Relaxed structures: P63/mmc Nb4AlC3(0001) on F-43m SiGe(110)

10 cells of Nb4AlC3(0001) on 4 of SiGe(110), with [1-100] along [001]; the film is strained by +1.8% and −0.2% in the plane and −0.5% along its normal. The learned potential PET-MAD placed the film on the substrate, for up to three pairs of terminations. DFT then relaxed up to 6 Å on each side of the interface, with the rest of the substrate held and the rest of the film rigid, and the same atoms of each slab alone.

The interface (10 Al, 30 C, 48 Ge, 8 H, 40 Nb and 48 Si atoms), relaxed in r2SCAN+rVV10:
184
Lattice="0 5.5305 0 -15.6426 0 0 0 0 48" pbc="T T F"
H -13.681 3.64 6.641
H -9.77 3.64 6.641
H -5.859 3.64 6.641
H -1.949 3.64 6.641
H -15.629 0.519 6.671
H -11.718 0.519 6.671
H -7.807 0.519 6.671
H -3.897 0.519 6.671
Si -15.635 1.399 7.878
Si -11.725 1.399 7.878
Si -7.814 1.399 7.878
Si -3.903 1.399 7.878
Ge -13.68 2.748 7.893
Ge -9.769 2.748 7.893
Ge -5.858 2.748 7.893
Ge -1.948 2.748 7.893
Ge -15.635 0.002 9.813
Ge -11.725 0.002 9.813
Ge -7.814 0.002 9.813
Ge -3.903 0.002 9.813
Si -13.681 4.153 9.813
Si -9.771 4.153 9.813
Si -5.86 4.153 9.813
Si -1.95 4.153 9.813
Si -15.64 1.384 11.766
Si -11.729 1.384 11.766
Si -7.819 1.384 11.766
Si -3.908 1.384 11.766
Ge -13.683 2.767 11.768
Ge -9.773 2.767 11.768
Ge -5.862 2.767 11.768
Ge -1.952 2.767 11.768
Ge -11.732 0 13.722
Ge -7.821 0 13.722
Ge -3.911 0 13.722
Ge 0 0 13.722
Si -13.687 4.148 13.722
Si -9.777 4.148 13.722
Si -5.866 4.148 13.722
Si -1.955 4.148 13.722
Si -11.732 1.383 15.677
Si -7.821 1.383 15.677
Si -3.911 1.383 15.677
Si 0 1.383 15.677
Ge -13.687 2.765 15.677
Ge -9.777 2.765 15.677
Ge -5.866 2.765 15.677
Ge -1.955 2.765 15.677
Ge -11.732 0 17.633
Ge -7.821 0 17.633
Ge -3.911 0 17.633
Ge 0 0 17.633
Si -13.687 4.148 17.633
Si -9.777 4.148 17.633
Si -5.866 4.148 17.633
Si -1.955 4.148 17.633
Si -11.732 1.383 19.588
Si -7.821 1.383 19.588
Si -3.911 1.383 19.588
Si 0 1.383 19.588
Ge -13.687 2.765 19.588
Ge -9.777 2.765 19.588
Ge -5.866 2.765 19.588
Ge -1.955 2.765 19.588
Ge -11.732 0 21.543
Ge -7.821 0 21.543
Ge -3.911 0 21.543
Ge 0 0 21.543
Si -13.687 4.148 21.543
Si -9.777 4.148 21.543
Si -5.866 4.148 21.543
Si -1.955 4.148 21.543
Si -11.732 1.383 23.498
Si -7.821 1.383 23.498
Si -3.911 1.383 23.498
Si 0 1.383 23.498
Ge -13.687 2.765 23.498
Ge -9.777 2.765 23.498
Ge -5.866 2.765 23.498
Ge -1.955 2.765 23.498
Ge 0.001 0.041 25.444
Si -13.694 4.212 25.411
Si -1.948 4.21 25.413
Ge -7.822 5.399 25.372
Ge -11.729 0.007 25.473
Ge -3.915 0.003 25.47
Si -9.793 4.085 25.488
Si -5.851 4.084 25.487
Si -7.821 1.134 27.334
Si -15.64 1.517 27.323
Si -11.837 1.424 27.417
Si -3.809 1.416 27.415
Ge -9.743 2.591 27.387
Ge -5.898 2.59 27.384
Ge -13.716 2.93 27.39
Ge -1.929 2.919 27.388
Si -9.083 3.3 29.549
Si -6.554 3.299 29.548
Ge -7.82 5.506 29.482
Ge -12.186 0.692 29.634
Ge -3.483 0.689 29.636
Ge -15.61 0.806 29.571
Si -13.824 3.829 29.637
Si -1.833 3.778 29.645
Nb -14.057 1.94 31.595
Nb -1.577 1.938 31.594
Nb -7.818 2.01 31.591
Nb 0.002 4.647 31.594
Nb -10.91 1.941 31.67
Nb -4.728 1.94 31.673
Nb -12.506 4.682 31.708
Nb -9.353 4.745 31.686
Nb -6.283 4.745 31.685
Nb -3.13 4.682 31.704
C -14.063 0.08 32.795
C -10.933 0.132 32.837
C -4.704 0.13 32.838
C -1.572 0.078 32.794
C -12.487 2.829 32.815
C -3.148 2.828 32.815
C 0.002 2.808 32.782
C -9.358 2.907 32.847
C -6.279 2.909 32.848
C -7.818 0.14 32.857
Nb -15.638 1.001 34.067
Nb -12.512 1.034 34.114
Nb -9.373 1.048 34.121
Nb -6.263 1.048 34.121
Nb -3.124 1.033 34.114
Nb -14.084 3.755 34.093
Nb -10.954 3.815 34.109
Nb -7.818 3.797 34.137
Nb -4.681 3.816 34.11
Nb -1.554 3.754 34.094
C -14.085 1.948 35.435
C -1.551 1.949 35.435
C -10.956 1.957 35.444
C -4.68 1.957 35.444
C -15.639 4.71 35.429
C -12.522 4.716 35.44
C -3.114 4.715 35.44
C -7.818 1.961 35.453
C -9.391 4.731 35.452
C -6.245 4.73 35.452
Nb -14.075 0.118 36.769
Nb -10.947 0.118 36.769
Nb -7.818 0.118 36.769
Nb -4.689 0.118 36.769
Nb -1.561 0.118 36.769
Nb -15.639 2.884 36.769
Nb -12.511 2.884 36.769
Nb -9.382 2.884 36.769
Nb -6.254 2.884 36.769
Nb -3.125 2.884 36.769
C -15.639 1.043 38.063
C -12.511 1.043 38.063
C -9.382 1.043 38.063
C -6.254 1.043 38.063
C -3.125 1.043 38.063
C -14.075 3.809 38.063
C -10.947 3.809 38.063
C -7.818 3.809 38.063
C -4.69 3.809 38.063
C -1.561 3.809 38.063
Nb -14.075 1.971 39.228
Nb -10.947 1.971 39.228
Nb -7.819 1.971 39.228
Nb -4.69 1.971 39.228
Nb -1.561 1.971 39.228
Nb -15.64 4.736 39.228
Nb -12.511 4.736 39.228
Nb -9.383 4.736 39.228
Nb -6.254 4.736 39.228
Nb -3.126 4.736 39.228
Al -14.068 0.132 41.425
Al -10.939 0.132 41.425
Al -7.811 0.132 41.425
Al -4.682 0.132 41.425
Al -1.554 0.132 41.425
Al -15.632 2.898 41.425
Al -12.503 2.898 41.425
Al -9.375 2.898 41.425
Al -6.246 2.898 41.425
Al -3.118 2.898 41.425

The strained slab of P63/mmc Nb4AlC3(0001) alone (10 Al, 30 C and 40 Nb atoms), relaxed in r2SCAN+rVV10:
80
Lattice="0 5.5305 0 -15.6426 0 0 0 0 23.04" pbc="T T F"
Nb -14.079 2.021 6.653
Nb -10.95 2.021 6.653
Nb -7.822 2.021 6.653
Nb -4.693 2.021 6.653
Nb -1.565 2.021 6.653
Nb -12.514 4.786 6.653
Nb -9.386 4.786 6.653
Nb -6.257 4.786 6.653
Nb -3.129 4.786 6.653
Nb 0 4.786 6.653
C -14.079 0.183 7.767
C -10.95 0.183 7.767
C -7.822 0.183 7.767
C -4.693 0.183 7.767
C -1.565 0.183 7.767
C -12.514 2.948 7.767
C -9.386 2.948 7.767
C -6.257 2.948 7.767
C -3.129 2.948 7.767
C 0 2.948 7.767
Nb -12.514 1.108 9.088
Nb -9.386 1.108 9.088
Nb -6.257 1.108 9.088
Nb -3.129 1.108 9.088
Nb 0 1.108 9.088
Nb -14.079 3.873 9.088
Nb -10.95 3.873 9.088
Nb -7.822 3.873 9.088
Nb -4.693 3.873 9.088
Nb -1.564 3.873 9.088
C -14.079 2.038 10.424
C -10.95 2.038 10.424
C -7.822 2.038 10.424
C -4.693 2.038 10.424
C -1.564 2.038 10.424
C -12.514 4.803 10.424
C -9.386 4.803 10.424
C -6.257 4.803 10.424
C -3.129 4.803 10.424
C 0 4.803 10.424
Nb -14.078 0.201 11.738
Nb -10.95 0.201 11.738
Nb -7.821 0.201 11.738
Nb -4.693 0.201 11.738
Nb -1.564 0.201 11.738
Nb -12.514 2.967 11.738
Nb -9.386 2.967 11.738
Nb -6.257 2.967 11.738
Nb -3.129 2.967 11.738
Nb 0 2.967 11.738
C -12.514 1.127 13.033
C -9.386 1.127 13.033
C -6.257 1.127 13.033
C -3.129 1.127 13.033
C 0 1.127 13.033
C -14.079 3.892 13.033
C -10.95 3.892 13.033
C -7.822 3.892 13.033
C -4.693 3.892 13.033
C -1.565 3.892 13.033
Nb -14.079 2.054 14.197
Nb -10.95 2.054 14.197
Nb -7.822 2.054 14.197
Nb -4.693 2.054 14.197
Nb -1.565 2.054 14.197
Nb -12.515 4.82 14.197
Nb -9.386 4.82 14.197
Nb -6.258 4.82 14.197
Nb -3.129 4.82 14.197
Nb -0.001 4.82 14.197
Al -14.071 0.216 16.395
Al -10.943 0.216 16.395
Al -7.814 0.216 16.395
Al -4.685 0.216 16.395
Al -1.557 0.216 16.395
Al -15.635 2.981 16.395
Al -12.507 2.981 16.395
Al -9.378 2.981 16.395
Al -6.25 2.981 16.395
Al -3.121 2.981 16.395

The interface (10 Al, 30 C, 48 Ge, 8 H, 40 Nb and 48 Si atoms), relaxed in r2SCAN+rVV10:
184
Lattice="0 5.5305 0 -15.6426 0 0 0 0 48" pbc="T T F"
H -13.681 3.64 6.642
H -9.77 3.64 6.642
H -5.859 3.64 6.642
H -1.949 3.64 6.642
H -15.629 0.519 6.671
H -11.718 0.519 6.671
H -7.807 0.519 6.671
H -3.897 0.519 6.671
Si -15.635 1.399 7.879
Si -11.725 1.399 7.879
Si -7.814 1.399 7.879
Si -3.903 1.399 7.879
Ge -13.68 2.748 7.894
Ge -9.769 2.748 7.894
Ge -5.858 2.748 7.894
Ge -1.948 2.748 7.894
Ge -15.635 0.002 9.814
Ge -11.725 0.002 9.814
Ge -7.814 0.002 9.814
Ge -3.903 0.002 9.814
Si -13.681 4.153 9.813
Si -9.771 4.153 9.813
Si -5.86 4.153 9.813
Si -1.95 4.153 9.813
Si -15.64 1.384 11.767
Si -11.729 1.384 11.767
Si -7.819 1.384 11.767
Si -3.908 1.384 11.767
Ge -13.683 2.767 11.768
Ge -9.773 2.767 11.768
Ge -5.862 2.767 11.768
Ge -1.952 2.767 11.768
Ge -11.732 0 13.722
Ge -7.821 0 13.722
Ge -3.911 0 13.722
Ge 0 0 13.722
Si -13.687 4.148 13.722
Si -9.777 4.148 13.722
Si -5.866 4.148 13.722
Si -1.955 4.148 13.722
Si -11.732 1.383 15.678
Si -7.821 1.383 15.678
Si -3.911 1.383 15.678
Si 0 1.383 15.678
Ge -13.687 2.765 15.678
Ge -9.777 2.765 15.678
Ge -5.866 2.765 15.678
Ge -1.955 2.765 15.678
Ge -11.732 0 17.633
Ge -7.821 0 17.633
Ge -3.911 0 17.633
Ge 0 0 17.633
Si -13.687 4.148 17.633
Si -9.777 4.148 17.633
Si -5.866 4.148 17.633
Si -1.955 4.148 17.633
Si -11.732 1.383 19.588
Si -7.821 1.383 19.588
Si -3.911 1.383 19.588
Si 0 1.383 19.588
Ge -13.687 2.765 19.588
Ge -9.777 2.765 19.588
Ge -5.866 2.765 19.588
Ge -1.955 2.765 19.588
Ge -11.732 0 21.544
Ge -7.821 0 21.544
Ge -3.911 0 21.544
Ge 0 0 21.544
Si -13.687 4.148 21.544
Si -9.777 4.148 21.544
Si -5.866 4.148 21.544
Si -1.955 4.148 21.544
Si -11.732 1.383 23.499
Si -7.821 1.383 23.499
Si -3.911 1.383 23.499
Si 0 1.383 23.499
Ge -13.687 2.765 23.499
Ge -9.777 2.765 23.499
Ge -5.866 2.765 23.499
Ge -1.955 2.765 23.499
Ge -7.851 0.002 25.448
Si -5.885 4.163 25.432
Si -1.961 4.155 25.444
Ge -3.921 5.519 25.426
Ge -11.751 0.006 25.475
Ge 0 0.006 25.461
Si -13.697 4.138 25.488
Si -9.802 4.141 25.472
Si -3.941 1.386 27.344
Ge -5.873 2.76 27.347
Si -7.822 1.41 27.378
Si -0.045 1.399 27.412
Ge -2 2.758 27.376
Si -11.752 1.379 27.454
Ge -13.711 2.77 27.484
Ge -9.797 2.772 27.453
Ge -3.962 0.041 29.279
Ge -7.75 0.056 29.311
Si -5.853 4.085 29.306
Si -2.068 4.092 29.337
Ge -0.125 0.052 29.374
Si -9.678 4.13 29.446
Ge -11.747 0.092 29.511
Si -13.79 4.113 29.524
Al -5.727 3.337 31.648
Al -13.399 0.486 31.738
Al -10.502 0.548 31.749
Al -0.818 0.648 31.704
Al -7.348 0.672 31.678
Al -4.073 0.678 31.661
Al -14.882 3.313 31.715
Al -12.038 3.283 31.745
Al -9.004 3.324 31.694
Al -2.436 3.341 31.658
Nb -4.107 2.417 33.844
Nb -5.691 5.177 33.847
Nb -13.492 2.329 33.915
Nb -10.4 2.353 33.9
Nb -7.274 2.406 33.855
Nb -0.952 2.387 33.871
Nb -15.037 5.122 33.898
Nb -11.943 5.104 33.924
Nb -8.84 5.143 33.879
Nb -2.524 5.167 33.855
C -5.684 1.482 35.036
C -2.546 1.475 35.047
C -7.248 4.237 35.049
C -4.114 4.247 35.034
C -15.066 1.441 35.092
C -11.938 1.428 35.11
C -8.815 1.458 35.072
C -13.501 4.188 35.104
C -10.373 4.201 35.093
C -0.983 4.223 35.065
Nb -7.241 0.543 36.346
Nb -4.118 0.545 36.34
Nb -5.68 3.308 36.337
Nb -2.557 3.306 36.342
Nb -13.506 0.522 36.383
Nb -10.368 0.529 36.375
Nb -0.995 0.536 36.356
Nb -15.074 3.296 36.37
Nb -11.936 3.288 36.382
Nb -8.804 3.299 36.357
C -13.503 2.368 37.691
C -10.374 2.368 37.691
C -7.246 2.368 37.691
C -4.117 2.368 37.691
C -0.989 2.368 37.691
C -15.067 5.133 37.691
C -11.939 5.133 37.691
C -8.81 5.133 37.691
C -5.682 5.133 37.691
C -2.553 5.133 37.691
Nb -15.067 1.441 38.979
Nb -11.938 1.441 38.979
Nb -8.81 1.441 38.979
Nb -5.681 1.441 38.979
Nb -2.553 1.441 38.979
Nb -13.503 4.206 38.979
Nb -10.374 4.206 38.979
Nb -7.246 4.206 38.979
Nb -4.117 4.206 38.979
Nb -0.989 4.206 38.979
C -13.503 0.514 40.343
C -10.375 0.514 40.343
C -7.246 0.514 40.343
C -4.118 0.514 40.343
C -0.989 0.514 40.343
C -15.068 3.28 40.343
C -11.939 3.28 40.343
C -8.81 3.28 40.343
C -5.682 3.28 40.343
C -2.553 3.28 40.343
Nb -13.502 2.353 41.443
Nb -10.374 2.353 41.443
Nb -7.245 2.353 41.443
Nb -4.117 2.353 41.443
Nb -0.988 2.353 41.443
Nb -15.066 5.118 41.443
Nb -11.938 5.118 41.443
Nb -8.809 5.118 41.443
Nb -5.681 5.118 41.443
Nb -2.552 5.118 41.443

The strained slab of P63/mmc Nb4AlC3(0001) alone (10 Al, 30 C and 40 Nb atoms), relaxed in r2SCAN+rVV10:
80
Lattice="0 5.5305 0 -15.6426 0 0 0 0 23.04" pbc="T T F"
Al -13.548 0.591 6.62
Al -10.419 0.591 6.62
Al -7.291 0.591 6.62
Al -4.162 0.591 6.62
Al -1.034 0.591 6.62
Al -15.112 3.357 6.62
Al -11.983 3.357 6.62
Al -8.855 3.357 6.62
Al -5.726 3.357 6.62
Al -2.598 3.357 6.62
Nb -13.549 2.424 8.834
Nb -10.42 2.424 8.834
Nb -7.292 2.424 8.834
Nb -4.163 2.424 8.834
Nb -1.034 2.424 8.834
Nb -15.113 5.189 8.834
Nb -11.984 5.189 8.834
Nb -8.856 5.189 8.834
Nb -5.727 5.189 8.834
Nb -2.599 5.189 8.834
C -15.113 1.497 10.026
C -11.984 1.497 10.026
C -8.856 1.497 10.026
C -5.727 1.497 10.026
C -2.599 1.497 10.026
C -13.549 4.262 10.026
C -10.42 4.262 10.026
C -7.291 4.262 10.026
C -4.163 4.262 10.026
C -1.034 4.262 10.026
Nb -13.549 0.571 11.316
Nb -10.42 0.571 11.316
Nb -7.292 0.571 11.316
Nb -4.163 0.571 11.316
Nb -1.034 0.571 11.316
Nb -15.113 3.336 11.316
Nb -11.984 3.336 11.316
Nb -8.856 3.336 11.316
Nb -5.727 3.336 11.316
Nb -2.599 3.336 11.316
C -13.549 2.408 12.644
C -10.42 2.408 12.644
C -7.292 2.408 12.644
C -4.163 2.408 12.644
C -1.034 2.408 12.644
C -15.113 5.174 12.644
C -11.984 5.174 12.644
C -8.856 5.174 12.644
C -5.727 5.174 12.644
C -2.599 5.174 12.644
Nb -15.113 1.481 13.932
Nb -11.984 1.481 13.932
Nb -8.855 1.481 13.932
Nb -5.727 1.481 13.932
Nb -2.598 1.481 13.932
Nb -13.548 4.246 13.932
Nb -10.42 4.246 13.932
Nb -7.291 4.246 13.932
Nb -4.163 4.246 13.932
Nb -1.034 4.246 13.932
C -13.549 0.554 15.296
C -10.42 0.554 15.296
C -7.292 0.554 15.296
C -4.163 0.554 15.296
C -1.035 0.554 15.296
C -15.113 3.32 15.296
C -11.985 3.32 15.296
C -8.856 3.32 15.296
C -5.727 3.32 15.296
C -2.599 3.32 15.296
Nb -13.548 2.393 16.396
Nb -10.419 2.393 16.396
Nb -7.291 2.393 16.396
Nb -4.162 2.393 16.396
Nb -1.034 2.393 16.396
Nb -15.112 5.158 16.396
Nb -11.983 5.158 16.396
Nb -8.855 5.158 16.396
Nb -5.726 5.158 16.396
Nb -2.598 5.158 16.396
